Relaxed structures: amorphous SiO2/HfO2 with an oxide layer of 75% Ra and 25% Nd

Each slab has the added oxide between SiO2 below and HfO2 above. Learned potentials melted, quenched and relaxed it. DFT then relaxed only its middle, for up to 12 steps.

A slab (Hf24Nd2O105Ra6Si24), relaxed in r2SCAN:
161
Lattice="10.5 0 0 0 10.5 0 0 0 30" pbc="T T F"
O 8.869 8.301 5.308
O 10.175 5.834 5.429
O 0.759 0.532 5.565
O 0.396 3.266 5.611
O 6.502 7.397 5.555
O 6.655 10.052 5.558
O 6.299 2.237 5.694
O 8.28 4 5.709
O 0.887 8.255 5.87
Si 10.03 7.358 5.996
Si 7.415 8.677 5.952
Si 9.808 4.388 6.104
O 5.803 4.938 6.107
Si 6.811 3.659 6.301
Si 0.844 1.93 6.416
Si 6.358 0.833 6.539
Si 0.954 9.727 6.551
Si 6.037 6.415 6.75
O 2.39 1.992 6.979
O 2.43 9.941 7.219
O 4.859 0.7 7.255
O 7.738 0.859 7.438
O 4.779 7.23 7.392
O 10.222 1.77 7.615
O 9.678 7.114 7.559
O 7.6 8.695 7.594
O 10.159 9.803 7.573
Si 3.263 0.778 7.689
O 9.866 4.404 7.718
O 6.827 3.411 7.897
O 7.197 6.24 7.909
Si 9.21 0.554 8.085
Si 8.287 7.394 8.327
O 2.878 5.903 8.459
O 4.265 3.652 8.716
Si 3.914 7.117 8.735
O 1.548 3.758 8.997
Si 5.818 3.411 9.137
Si 0.027 4.281 9.144
O 3.293 0.918 9.303
O 2.829 8.282 9.252
Si 2.987 4.514 9.359
O 9.031 0.118 9.649
O 6.073 2.015 9.932
O 4.978 6.979 9.931
O 8.441 7.905 9.864
O 6.383 4.565 10.108
O 10.255 5.607 10.107
O 9.742 3.315 10.265
O 0.419 8.918 10.328
Si 9.36 9.213 10.432
O 5.2 9.707 10.397
Si 3.954 0.141 10.6
Si 1.996 8.549 10.633
O 3.019 4.522 10.956
Si 9.704 4.623 11.349
O 2.612 9.968 11.251
Nd 6.263 8.054 11.402
Si 5.975 1.74 11.535
Ra 1.327 2.011 11.599
O 4.406 1.275 11.725
Si 6.664 4.561 11.677
O 2.105 7.491 11.788
O 8.222 4.975 11.888
O 8.664 9.259 11.9
O 7.07 0.7 12.049
O 6.244 3.143 12.321
O 5.784 5.772 12.277
O 0.26 4.414 12.498
O 9.762 1.048 12.728
Si 8.446 0.179 12.849
Nd 2.238 5.633 12.966
Si 5.701 6.124 13.91
O 6.289 7.616 13.899
O 7.968 10.293 14.305
O 4.146 6.066 14.362
O 2.557 3.808 14.677
O 6.308 4.855 14.674
O 1.253 6.032 15.165
O 4.738 2.269 15.525
Hf 4.547 4.115 15.624
Si 1.677 4.638 15.817
Ra 1.405 1.249 15.851
Ra 7.222 1.728 16.039
Ra 8.307 8.417 16
O 0.54 3.687 16.433
Ra 4.257 8.199 16.428
O 9.739 0.005 16.834
O 2.92 4.794 16.977
O 5.713 4.513 17.195
O 2.503 9.841 17.194
O 6.427 9.885 17.167
Ra 9.61 5.019 18.155
O 7.539 6.7 18.611
Hf 9.732 0.01 18.753
O 1.028 1.176 18.77
O 7.948 1.258 18.782
O 1.279 6.281 18.843
O 4.42 6.56 18.784
O 4.462 1.11 18.905
Hf 6.122 5.257 18.942
O 4.488 9.138 18.922
Hf 2.935 5.171 19.072
Hf 2.672 10.203 19.073
Hf 6.226 10.302 19.078
O 0.595 9.102 19.31
O 8.258 9.221 19.261
O 7.431 3.922 19.5
O 2.367 3.43 19.861
O 4.678 4.162 19.886
O 9.869 3.46 20.224
Hf 4.303 2.317 20.431
Hf 8.104 2.376 20.439
Hf 1.069 7.512 20.406
Hf 7.828 7.631 20.391
Hf 0.894 2.257 20.459
Hf 4.49 7.789 20.459
O 2.711 8.782 20.61
O 6.205 8.931 20.674
O 9.672 6.754 20.818
O 9.707 0.96 20.876
O 2.686 1.068 20.933
O 6.202 1.366 20.851
O 2.794 6.251 20.918
O 6.183 6.36 20.895
O 0.949 2.281 22.565
O 4.452 2.276 22.564
O 7.957 2.28 22.569
O 0.952 7.532 22.577
O 4.455 7.527 22.574
O 7.96 7.529 22.573
O 0.956 5.004 22.773
O 4.452 5 22.762
O 7.957 5.003 22.768
O 4.457 10.249 22.759
O 0.956 10.251 22.765
O 7.961 10.252 22.762
Hf 2.707 0.866 23.044
Hf 6.208 0.867 23.048
Hf 9.708 0.871 23.051
Hf 2.705 6.118 23.06
Hf 6.205 6.117 23.054
Hf 9.707 6.121 23.061
Hf 4.453 3.529 24.15
Hf 0.954 3.529 24.155
Hf 7.955 3.531 24.155
Hf 0.957 8.785 24.16
Hf 4.458 8.783 24.154
Hf 7.959 8.783 24.155
O 2.702 2.236 24.516
O 6.204 2.236 24.521
O 9.704 2.238 24.525
O 2.707 7.49 24.531
O 6.21 7.487 24.525
O 9.706 7.491 24.535
O 2.706 4.677 24.587
O 6.201 4.678 24.578
O 9.704 4.68 24.587
O 2.71 9.932 24.578
O 6.208 9.929 24.576
O 9.708 9.934 24.582

A slab (Hf24Nd2O105Ra6Si24), relaxed in r2SCAN:
161
Lattice="10.5 0 0 0 10.5 0 0 0 30" pbc="T T F"
O 4.819 0.511 5.319
O 2.461 5.691 5.483
O 5.513 8.206 5.471
O 2.208 0.648 5.647
O 7.657 6.452 5.624
O 1.726 8.403 5.586
O 7.354 10.024 5.587
O 10.147 10.12 5.559
O 3.628 3.132 5.673
O 5.112 5.533 5.66
O 10.402 6.494 5.853
Si 5.764 9.775 5.915
Si 3.611 1.467 5.996
Si 3.704 4.766 6.086
Si 6.106 6.777 6.063
Si 1.471 6.856 6.121
Si 1.202 9.896 6.066
Si 8.765 9.824 6.404
Si 8.962 6.721 6.595
O 8.879 8.307 7
O 5.441 9.821 7.521
O 8.666 0.412 7.593
O 3.866 1.414 7.596
O 8.414 3.063 7.741
O 3.632 4.993 7.706
O 1.766 6.825 7.73
O 6.324 6.992 7.668
O 1.096 9.805 7.67
O 8.94 5.704 7.875
Si 5.03 0.634 8.413
Si 7.987 1.631 8.39
O 6.371 1.542 8.463
Si 3.048 6.274 8.551
Si 8.961 4.293 8.671
O 4.09 7.516 8.749
O 0.685 1.464 8.926
O 0.04 3.918 9.032
Si 5.661 7.471 9.063
Si 0.787 10.363 9.122
O 10.031 9.384 9.504
O 4.436 0.292 9.847
Si 0.827 2.752 9.905
O 7.846 4.342 9.885
O 8.429 1.511 9.956
O 6.023 6.251 10.011
O 5.968 8.766 9.99
O 2.938 5.642 10.052
O 2.391 3.144 10.227
O 1.829 10.228 10.356
Si 6.582 4.957 10.723
O 5.15 4.046 10.831
Si 3.441 4.289 10.833
Si 4.904 9.636 10.889
Si 9.777 8.888 11.009
O 8.624 7.78 11.204
O 0.007 2.319 11.271
O 3.587 8.664 11.344
Si 9.082 1.46 11.441
O 0.701 8.361 11.674
Si 2.083 9.308 11.677
O 9.442 10.328 11.753
O 7.305 5.529 12.089
O 5.366 10.294 12.248
O 3.122 4.398 12.405
Si 7.758 7.091 12.453
O 8.263 1.868 12.727
O 6.492 7.883 12.906
O 2.194 9.908 13.149
O 8.892 7.247 13.648
Ra 5.78 1.892 13.679
Nd 4.557 8.483 13.802
Hf 2.29 5.129 14.059
O 0.371 5.607 14.27
Ra 10.254 10.128 14.251
O 3.211 6.721 14.588
Si 9.763 6.619 14.861
O 4.915 10.209 15.193
O 2.321 3.857 15.454
O 10.488 7.837 15.713
O 8.83 5.776 15.862
O 5.915 7.303 15.925
O 7.386 1.43 16.72
Ra 0.025 3.917 16.733
O 6.786 4.134 16.688
Nd 6.353 9.418 16.764
Ra 2.887 0.736 16.871
O 9.645 10.363 16.923
O 4.842 2.301 16.978
Hf 7.141 6.158 17.025
Si 6.373 2.674 17.239
Ra 3.419 6.96 17.285
O 8.174 7.917 17.458
Hf 10.087 8.468 17.678
O 4.538 9.399 18.09
O 1.433 9.157 18.254
Hf 8.563 0.802 18.368
O 5.735 6.554 18.513
O 9.388 2.549 18.762
O 1.51 2.877 18.8
O 0.358 6.557 18.757
O 6.641 2.57 18.858
O 8.068 5.615 19.017
O 6.984 10.046 18.99
O 9.609 9.657 19.441
O 3.369 5.502 19.551
O 3.007 0.363 19.839
Ra 3.944 2.946 19.913
Hf 4.632 9.725 20.035
Hf 0.269 2.811 20.221
Hf 6.563 6.344 20.227
Hf 1.395 9.697 20.205
Hf 9.63 6.079 20.266
O 3.065 8.313 20.428
Hf 2.146 6.49 20.539
O 8.372 1.085 20.626
Hf 7.538 2.917 20.584
O 8.311 7.545 20.654
Hf 7.872 9.551 20.68
O 9.042 4.14 20.836
O 0.84 4.788 20.909
O 5.89 8.224 20.934
O 5.623 0.795 21.008
O 0.617 0.983 20.963
O 6.075 4.469 20.965
O 0.514 7.846 21.004
O 1.901 2.734 22.608
O 7.154 2.735 22.625
O 1.897 6.233 22.607
O 7.149 6.238 22.625
O 1.903 9.747 22.609
O 7.158 9.744 22.626
O 4.628 2.737 22.818
O 9.872 2.735 22.812
O 4.623 6.238 22.811
O 9.869 6.234 22.808
O 4.629 9.739 22.817
O 9.875 9.736 22.813
Hf 0.489 0.987 23.094
Hf 5.743 0.988 23.111
Hf 0.485 4.485 23.091
Hf 5.739 4.487 23.108
Hf 0.484 7.985 23.09
Hf 5.739 7.988 23.108
Hf 3.148 2.736 24.198
Hf 8.406 2.732 24.208
Hf 3.147 6.236 24.196
Hf 8.403 6.233 24.207
Hf 3.151 9.74 24.196
Hf 8.408 9.735 24.209
O 1.858 0.991 24.569
O 4.298 0.987 24.63
O 7.112 0.987 24.587
O 9.555 0.984 24.629
O 1.854 4.488 24.565
O 4.294 4.489 24.626
O 7.108 4.486 24.581
O 9.551 4.484 24.626
O 1.855 7.989 24.559
O 4.294 7.987 24.627
O 7.109 7.987 24.582
O 9.551 7.981 24.624

A slab (Hf24Nd2O105Ra6Si24), relaxed in r2SCAN:
161
Lattice="10.5 0 0 0 10.5 0 0 0 30" pbc="T T F"
O 3.032 5.545 5.325
O 3.666 2.724 5.402
O 1.016 7.548 5.36
O 8.821 7.913 5.626
O 10.329 9.98 5.55
O 4.324 0.111 5.786
O 6.169 8.656 5.75
O 1.853 0.997 5.933
O 9.912 2.078 6.046
O 6.963 6.157 5.99
Si 2.386 6.914 6.007
O 3.54 8.05 5.988
Si 10.304 8.427 6.028
Si 3.625 4.202 6.091
Si 3.38 1.358 6.253
Si 7.364 7.682 6.294
Si 4.714 9.126 6.331
Si 0.332 0.782 6.369
O 7.902 3.769 6.478
O 5.187 4.408 6.459
O 10.488 4.592 6.77
Si 6.7 4.818 6.836
Si 9.413 3.357 6.914
O 2.556 3.998 7.315
O 1.871 6.428 7.491
Si 1.29 4.928 7.727
O 10.494 8.426 7.659
O 3.558 1.579 7.86
O 7.48 7.823 7.893
O 4.841 9.188 7.933
O 0.295 0.471 7.972
O 6.757 5.049 8.447
O 9.469 2.91 8.475
Si 10.331 9.633 8.748
O 4.723 3.605 9.075
O 8.826 9.761 9.14
Si 3.67 2.284 9.248
O 0.807 4.598 9.235
Si 7.584 8.757 9.213
Si 0.379 3.051 9.538
Si 4.931 9.918 9.459
O 6.53 9.953 9.499
O 2.07 2.486 9.748
Si 6.038 4.322 9.696
O 4.332 0.903 9.956
O 0.799 9.411 10.013
O 7.005 3.116 10.148
O 7.718 7.691 10.424
O 4.565 8.916 10.708
O 5.673 5.299 10.93
O 10.334 2.596 10.977
O 8.169 1.119 11.44
O 3.2 6.029 11.432
O 0.783 7.136 11.397
Si 7.013 2.297 11.532
Si 0.516 8.748 11.476
O 9.458 9.036 11.837
Si 8.1 8.15 11.953
Si 9.295 2.077 12.135
Si 4.639 5.735 12.125
Si 1.789 6.137 12.249
Si 5.227 8.774 12.204
O 5.642 2.138 12.27
O 6.813 9.101 12.366
O 8.103 3.213 12.546
O 1.255 4.659 12.53
O 1.389 9.462 12.617
O 5.066 7.224 12.733
Ra 2.484 2.223 12.812
O 8.31 7.06 13.076
O 4.482 9.793 13.207
O 4.534 4.687 13.337
O 10.142 1.739 13.433
O 1.926 6.939 13.693
Ra 9.653 5.083 14.043
Nd 6.104 3.088 14.413
Hf 1.296 8.736 14.533
Si 4.391 10.303 14.767
O 4.421 1.408 14.906
O 7.518 1.135 15.073
O 10.139 9.724 15.059
O 2.858 9.768 15.147
O 6.76 5.272 15.27
Hf 9.489 1.149 15.394
Ra 7.777 8.236 15.434
Ra 4.117 6.625 15.585
O 5.422 9.557 15.755
O 9.014 3.33 15.985
O 0.732 1.925 16.14
O 1.325 7.578 16.237
O 9.088 6.198 16.702
O 6.126 3.119 16.797
Hf 7.543 4.586 16.951
Nd 6.473 0.923 17.18
O 8.945 0.775 17.452
Hf 10.454 3.161 17.524
O 0.936 4.864 17.565
Hf 0.2 6.768 17.69
Ra 2.107 10.266 17.733
O 4.38 7.505 18.118
O 10.311 8.831 18.174
O 6.723 5.664 18.405
O 7.363 9.238 18.369
O 8.569 3.463 18.586
O 4.672 10.366 18.633
O 1.033 2.104 18.822
Hf 5.678 8.488 19.146
Hf 9.092 9.99 19.078
Ra 3.962 5.276 19.587
O 9.335 6.511 19.565
O 1.507 7.068 19.556
O 6.369 1.685 19.708
Hf 7.515 5.743 20.226
O 9.5 1.246 20.319
Hf 8.054 2.667 20.348
Hf 4.722 0.751 20.392
O 2.631 0.611 20.477
O 6.176 7.121 20.514
Hf 1.188 1.96 20.732
O 6.394 4.155 20.822
Hf 0.151 7.147 20.832
O 2.352 3.566 20.93
O 9.701 8.971 20.859
O 5.704 9.65 20.883
O 9.28 4.192 20.971
O 0.745 0.391 22.503
O 4.252 0.393 22.498
O 7.755 0.387 22.507
O 0.742 5.638 22.503
O 4.251 5.638 22.499
O 7.747 5.637 22.503
O 0.746 3.114 22.692
O 4.249 3.116 22.692
O 7.746 3.11 22.692
O 0.75 8.366 22.694
O 4.254 8.368 22.683
O 7.756 8.363 22.694
Hf 2.496 4.234 22.985
Hf 6 4.234 22.986
Hf 9.495 4.233 22.985
Hf 2.503 9.485 22.981
Hf 6.006 9.486 22.981
Hf 9.503 9.486 22.992
Hf 0.748 1.649 24.084
Hf 7.748 1.649 24.087
Hf 4.25 1.651 24.081
Hf 0.747 6.9 24.083
Hf 4.25 6.903 24.076
Hf 7.749 6.898 24.085
O 2.504 0.361 24.448
O 2.498 5.613 24.449
O 6 0.362 24.45
O 9.503 0.36 24.464
O 2.497 2.802 24.512
O 5.998 2.803 24.516
O 9.496 2.801 24.512
O 6 5.612 24.455
O 9.497 5.609 24.455
O 2.503 8.052 24.506
O 5.998 8.053 24.506
O 9.5 8.051 24.519

A slab (Hf24Nd2O105Ra6Si24), relaxed in r2SCAN:
161
Lattice="10.5 0 0 0 10.5 0 0 0 30" pbc="T T F"
O 9.397 2.346 5.249
O 0.727 4.237 5.283
O 8.346 4.826 5.256
O 1.41 1.772 5.719
Si 9.644 3.925 5.651
O 10.32 10.194 5.74
O 3.377 3.662 5.926
O 6.551 6.678 5.863
Si 10.37 1.303 6.035
Si 1.814 3.294 6.129
O 2.364 9.515 6.244
Si 7.235 5.285 6.373
O 6.019 4.172 6.518
O 4.699 8.564 6.468
Si 0.819 9.331 6.695
O 4.219 6.012 6.788
Si 4.443 4.417 6.91
Si 5.361 7.169 6.855
O 0.429 7.787 7.023
O 9.6 4.135 7.238
Si 3.451 9.07 7.372
O 9.992 1.498 7.617
O 1.483 3.366 7.727
O 7.773 5.666 7.882
O 2.749 7.837 8.21
O 0.869 9.965 8.195
O 4.112 3.984 8.435
Si 0.24 4.218 8.357
Si 1.226 7.245 8.372
O 5.928 7.349 8.383
O 4.053 10.207 8.375
O 0.948 5.666 8.468
Si 10.428 0.563 8.87
Si 7.019 6.403 9.079
O 9.166 9.989 9.127
O 8.162 7.361 9.643
O 0.278 7.863 9.641
O 10.068 3.899 9.752
Si 9.284 8.516 9.838
Si 4.619 4.595 9.869
O 6.111 5.317 9.932
Si 4.77 10.034 9.954
O 0.356 1.27 10.212
O 6.435 10.018 10.167
O 3.486 5.606 10.417
O 4.343 0.861 10.757
O 4.203 8.745 10.76
O 4.69 3.359 10.891
Si 10.154 4.548 11.25
O 0.975 5.492 11.332
O 8.811 8.969 11.344
Si 7.431 9.913 11.49
O 2.265 2.138 11.612
Si 3.884 2.122 11.604
Si 0.69 1.855 11.692
Si 2.519 5.739 11.715
O 8.915 5.326 11.793
O 8.072 0.813 12.05
O 10.428 3.204 12.123
O 2.524 7.281 12.193
Si 3.741 8.408 12.328
O 6.584 9.293 12.69
O 0.127 0.855 12.842
O 2.899 4.681 12.852
O 3.24 9.667 13.113
O 4.295 2.38 13.151
Ra 6.97 4.278 13.224
O 4.864 7.513 13.162
Si 9.039 0.737 13.423
Ra 10.063 7.449 13.351
O 7.413 6.887 13.713
Si 6.332 8.054 13.749
Si 3.527 3.655 13.977
O 9.084 9.816 14.185
O 8.452 1.792 14.497
O 4.701 4.455 14.709
O 2.435 3.012 14.939
Ra 1.846 0.066 15.023
O 6.149 8.719 15.218
O 1.06 7.965 15.691
Nd 7.489 10.423 15.96
Ra 3.961 6.91 16.123
Ra 0.574 3.541 16.882
Ra 4.508 3.095 17.059
O 5.993 0.715 17.44
O 2.419 0.914 17.42
O 5.779 5.516 17.377
Nd 10.31 7.868 17.439
O 9.564 5.678 17.637
O 8.996 9.939 17.615
O 2.629 5.03 17.667
O 0.786 9.517 19.097
O 0.53 1.659 19.236
Hf 5.98 5.782 19.217
O 4.128 6.956 19.247
O 4.143 9.682 19.206
Hf 2.423 0.364 19.262
O 4.135 1.732 19.344
O 7.762 6.988 19.269
Hf 9.566 0.266 19.386
Hf 5.748 0.492 19.358
O 7.771 1.315 19.401
O 0.626 4.357 19.387
O 0.805 6.888 19.363
Hf 2.471 5.521 19.567
Hf 9.356 5.477 19.623
O 7.457 4.344 19.667
O 4.572 4.417 19.809
O 6.207 9.391 20.598
O 9.341 9.28 20.722
Hf 4.185 8.264 20.766
Hf 7.844 2.733 20.864
Hf 0.664 2.937 20.857
Hf 4.018 2.9 20.949
Hf 7.689 8.067 20.93
Hf 0.805 8.236 20.856
O 2.453 9.357 21.023
O 9.432 3.997 21.134
O 2.386 4.096 21.075
O 2.382 1.563 21.235
O 5.928 1.855 21.239
O 9.491 1.483 21.321
O 9.453 6.779 21.323
O 2.489 6.861 21.327
O 5.942 6.859 21.311
O 0.694 2.732 22.978
O 4.2 2.728 22.976
O 7.701 2.729 22.977
O 0.693 7.983 22.99
O 4.2 7.979 22.988
O 7.701 7.981 22.989
O 0.701 0.203 23.176
O 4.202 0.201 23.173
O 7.703 0.201 23.176
O 0.703 5.456 23.183
O 4.203 5.454 23.179
O 7.704 5.455 23.181
Hf 2.452 1.317 23.459
Hf 5.954 1.316 23.459
Hf 9.451 1.319 23.462
Hf 2.452 6.569 23.473
Hf 5.954 6.568 23.473
Hf 9.452 6.572 23.476
Hf 0.702 3.98 24.565
Hf 4.203 3.979 24.562
Hf 7.703 3.978 24.564
Hf 0.701 9.236 24.572
Hf 4.202 9.235 24.568
Hf 7.702 9.234 24.571
O 2.451 2.686 24.93
O 5.952 2.685 24.931
O 9.45 2.686 24.936
O 2.449 7.94 24.943
O 5.951 7.939 24.945
O 2.456 5.127 24.996
O 5.952 5.125 24.995
O 9.454 5.128 24.997
O 9.449 7.94 24.951
O 2.453 10.382 24.99
O 5.951 10.381 24.991
O 9.452 10.383 24.993

A slab (Hf24Nd2O105Ra6Si24), relaxed in r2SCAN:
161
Lattice="10.5 0 0 0 10.5 0 0 0 30" pbc="T T F"
O 9.19 0.723 5.18
O 6.332 1.3 5.159
O 3.861 0.31 5.323
O 1.359 10.039 5.406
O 3.289 8.157 5.586
O 3.444 5.372 5.739
Si 7.74 1.018 5.934
Si 4.929 1.329 6.013
Si 2.856 9.693 5.969
Si 10.483 0.13 6.051
O 4.402 2.863 6.093
Si 3.821 6.833 6.365
O 5.456 6.79 6.383
O 1.947 3.514 6.738
Si 3.469 4.04 6.689
O 7.414 4.981 6.652
O 8.003 7.577 6.749
O 7.447 10.14 6.716
O 0.426 1.409 6.921
O 7.867 2.301 6.92
O 9.841 3.925 6.887
O 9.927 9.384 6.925
Si 6.879 6.454 7.077
Si 0.567 2.962 7.313
Si 8.284 3.799 7.348
Si 8.409 9.022 7.354
O 5.157 0.792 7.547
O 3.045 9.826 7.599
O 3.082 6.84 7.844
O 3.98 4.497 8.194
O 5.314 8.679 8.367
Si 4.472 10.071 8.372
O 6.716 6.516 8.696
O 0.556 2.949 8.931
O 8.104 3.951 8.94
O 8.279 9.181 8.946
Si 3.428 5.779 9.049
Si 5.734 7.529 9.415
O 4.49 0.072 9.917
O 4.528 6.598 9.966
O 2.437 5.281 10.225
Si 8.465 4.574 10.375
O 9.01 6.098 10.372
Si 0.28 2.563 10.467
Si 7.779 9.153 10.506
O 6.452 8.102 10.732
O 10.471 1.085 10.822
O 5.76 2.271 10.787
O 7.056 0.04 10.878
O 1.896 2.85 10.991
O 9.634 3.647 11.045
Si 5.54 0.669 11.085
O 6.997 4.62 11.138
Si 2.653 4.192 11.451
O 8.901 8.505 11.451
O 0.616 7.078 11.607
Si 5.893 3.561 11.741
O 4.327 4.259 11.722
Si 9.488 6.972 11.684
O 3.017 8.35 11.791
Ra 2.015 0.358 12.208
O 4.867 0.467 12.499
Nd 4.742 6.903 12.546
Si 1.762 7.702 12.562
O 1.935 4.425 12.865
O 8.985 6.255 13.017
O 6.401 3.37 13.246
O 2.644 6.639 13.447
O 1.002 8.67 13.62
Nd 8.411 4.425 14.206
O 6.096 7.231 14.224
O 9.95 2.754 14.301
Si 2.18 5.203 14.319
O 1.835 1.349 14.703
Ra 4.748 1.975 14.776
O 3.773 4.997 14.791
O 0.893 6.027 15.039
Si 0.799 2.49 15.14
O 1.686 3.892 15.341
Hf 0.602 8.009 15.5
Si 6.237 6.716 15.73
O 6.485 5.032 15.799
O 9.615 9.082 16.267
O 9.098 4.571 16.535
O 7.59 7.157 16.523
O 2.087 8.613 16.489
O 4.948 6.892 16.671
O 0.442 2.451 16.75
Hf 4.148 5 16.801
O 6.189 1.607 17.009
Hf 0.583 4.686 17.097
O 3.914 3.005 17.227
Ra 2.377 0.64 17.449
Ra 8.717 1.116 17.363
O 0.138 6.821 17.436
O 2.471 5.698 17.537
Hf 7.51 4.991 17.754
Hf 8.92 7.966 17.808
O 5.525 4.64 18.344
Hf 1.993 7.652 18.438
Hf 5.437 2.453 18.545
O 7.644 3.277 18.832
O 7.966 9.372 18.831
O 8.226 6.356 18.928
O 0.432 4.102 18.971
O 0.391 8.945 19.04
O 3.541 8.886 19.043
O 4.095 1.175 19.437
O 1.123 1.208 19.774
O 6.63 1.138 20.014
O 1.96 6.724 20.079
Hf 4.049 10.044 20.523
Hf 0.706 2.962 20.593
O 9.139 0.951 20.707
Ra 4.308 5.826 20.674
Hf 7.625 9.981 20.654
Hf 0.398 10.095 20.688
Hf 7.653 2.697 20.826
Ra 10.072 6.293 20.861
O 6.027 3.692 21.244
O 5.787 9.221 21.213
O 9.39 3.685 21.304
O 2.253 3.806 21.305
O 9.295 8.954 21.332
O 2.263 9.597 21.337
O 0.584 2.318 22.95
O 4.08 2.319 22.952
O 7.582 2.319 22.951
O 0.584 7.569 22.955
O 4.081 7.568 22.956
O 7.579 7.57 22.955
O 0.581 4.84 23.143
O 4.081 4.841 23.148
O 7.582 4.841 23.146
O 0.581 10.09 23.146
O 4.084 10.093 23.145
O 7.58 10.09 23.149
Hf 2.331 3.723 23.436
Hf 5.831 3.724 23.436
Hf 9.331 3.723 23.436
Hf 2.332 8.973 23.439
Hf 5.83 8.972 23.441
Hf 9.331 8.973 23.44
Hf 0.582 1.058 24.532
Hf 4.083 1.058 24.533
Hf 7.582 1.056 24.534
Hf 0.582 6.306 24.534
Hf 4.081 6.307 24.537
Hf 7.582 6.307 24.535
O 2.33 2.347 24.908
O 5.832 2.341 24.903
O 9.331 2.343 24.904
O 2.331 7.597 24.911
O 5.828 7.592 24.911
O 9.332 7.594 24.909
O 2.329 5.155 24.962
O 5.832 5.152 24.965
O 9.332 5.153 24.963
O 2.333 10.407 24.961
O 5.831 10.401 24.97
O 9.332 10.403 24.966

A slab (Hf24Nd2O105Ra6Si24), relaxed in r2SCAN:
161
Lattice="10.5 0 0 0 10.5 0 0 0 30" pbc="T T F"
O 3.067 4.83 5.307
O 5.625 4.54 5.427
O 4.667 7.1 5.375
O 2.52 8.545 5.502
O 5.421 1.825 5.688
O 1.335 2.779 5.716
Si 4.436 5.567 5.821
O 0.04 7.7 5.837
O 4.965 9.688 5.819
O 0.708 10.421 5.759
O 9.241 5.176 5.947
Si 4.02 8.399 6.111
O 3.071 0.876 6.208
O 7.597 3.036 6.186
Si 1.106 8.886 6.219
Si 1.522 1.25 6.322
Si 5.995 3.208 6.292
Si 2.011 4.146 6.349
Si 4.64 0.647 6.453
Si 10.241 6.297 6.615
O 1.077 5.396 6.803
Si 8.636 4.002 6.917
O 4.352 5.691 7.442
O 9.753 3.099 7.658
O 2.792 3.655 7.702
O 3.855 8.33 7.741
O 5.402 3.393 7.816
O 1.316 8.785 7.846
O 1.115 1.322 7.867
O 5.012 0.699 8.037
O 9.558 6.74 8.034
O 7.817 4.798 8.073
Si 4.153 4.334 8.301
Si 10.461 2.067 8.675
Si 2.661 8.774 8.763
Si 8.626 5.834 9.002
O 9.497 0.925 9.385
O 3.067 10.194 9.431
Si 4.492 0.468 9.555
O 4.079 4.697 9.844
O 0.638 2.882 9.904
O 7.579 6.72 9.855
O 2.615 7.745 9.987
O 9.569 5.087 10.071
O 5.707 10.211 10.287
O 4.118 1.787 10.462
Si 9.362 0.208 10.874
O 10.389 9.436 11.051
Si 4.366 5.131 11.372
Si 7.173 6.55 11.411
O 7.896 10.3 11.373
Si 0.527 2.689 11.495
Si 3.216 7.878 11.505
Si 9.862 5.467 11.614
O 5.906 5.586 11.554
Si 6.255 9.514 11.665
O 9.985 1.467 11.839
O 0.231 6.803 11.753
O 4.591 8.643 11.777
Si 3.605 2.29 11.919
O 3.413 6.3 11.905
O 6.987 8.025 12.03
O 1.984 2.304 12.073
O 4.148 3.788 12.234
O 0.005 4.083 12.214
Si 0.377 8.389 12.243
O 8.392 5.847 12.278
O 2.016 8.527 12.415
O 4.158 1.43 13.152
O 6.094 10.173 13.153
O 10.058 8.649 13.578
Si 5.283 0.71 14.108
Ra 8.901 1.32 14.516
Nd 8.055 7.752 14.534
O 6.342 1.673 14.818
O 3 5.677 15.003
Ra 4.24 7.729 14.977
O 4.486 0.025 15.304
O 6.636 5.941 15.351
Ra 4.518 3.831 15.474
O 7.934 9.62 15.68
O 9.101 6.683 16.18
Ra 1.024 5.475 16.407
Ra 2.078 0.57 16.556
O 9.148 3.844 16.63
O 9.827 1.166 16.872
Hf 7.721 5.291 16.856
Nd 6.341 0.122 16.992
O 2.466 8.521 17.068
O 5.633 8.501 17.134
O 2.405 3.157 17.166
O 6.355 3.81 17.372
Ra 9.648 8.738 17.766
Hf 9.53 2.641 18.188
O 4.755 1.23 18.574
O 7.475 6.503 18.556
O 7.746 1.535 18.682
O 4.268 6.593 18.801
O 1.036 6.986 18.801
O 0.817 1.652 18.873
Hf 5.968 7.896 18.942
Hf 2.764 8.055 18.929
O 0.472 4.218 19.036
Hf 2.261 3.13 19.119
Hf 6.151 2.987 19.154
O 4.242 3.747 19.181
O 7.198 9.488 19.174
O 8.189 3.972 19.307
O 2.197 9.9 19.619
O 4.527 9.047 19.843
O 9.677 9.759 20.209
Hf 4.208 0.42 20.3
Hf 7.978 0.394 20.388
Hf 4.274 5.38 20.44
Hf 7.734 5.568 20.408
Hf 0.862 5.783 20.354
Hf 0.712 0.465 20.465
O 6.079 4.342 20.686
O 2.437 4.499 20.654
O 6.061 1.402 20.837
O 2.608 1.671 20.822
O 9.521 1.724 20.88
O 9.508 6.508 20.854
O 6.098 6.875 20.855
O 2.574 6.986 20.891
O 0.806 0.441 22.529
O 4.304 0.439 22.53
O 7.806 0.44 22.527
O 0.807 5.691 22.531
O 4.304 5.689 22.532
O 7.804 5.69 22.53
O 0.807 2.968 22.724
O 4.307 2.967 22.724
O 7.806 2.967 22.723
O 0.807 8.217 22.724
O 4.306 8.216 22.727
O 7.807 8.216 22.723
Hf 2.556 1.854 23.014
Hf 6.056 1.854 23.013
Hf 9.556 1.855 23.012
Hf 2.555 7.103 23.016
Hf 6.056 7.103 23.015
Hf 9.557 7.104 23.014
Hf 0.807 4.439 24.113
Hf 4.306 4.439 24.115
Hf 7.806 4.439 24.114
Hf 0.806 9.691 24.114
Hf 4.307 9.689 24.114
Hf 7.807 9.69 24.111
O 2.554 0.484 24.488
O 6.057 0.485 24.487
O 9.555 0.483 24.485
O 2.557 3.292 24.538
O 6.056 3.293 24.538
O 9.556 3.292 24.537
O 2.553 5.734 24.49
O 6.056 5.735 24.489
O 9.556 5.733 24.487
O 2.556 8.543 24.539
O 6.058 8.544 24.537
O 9.556 8.543 24.539
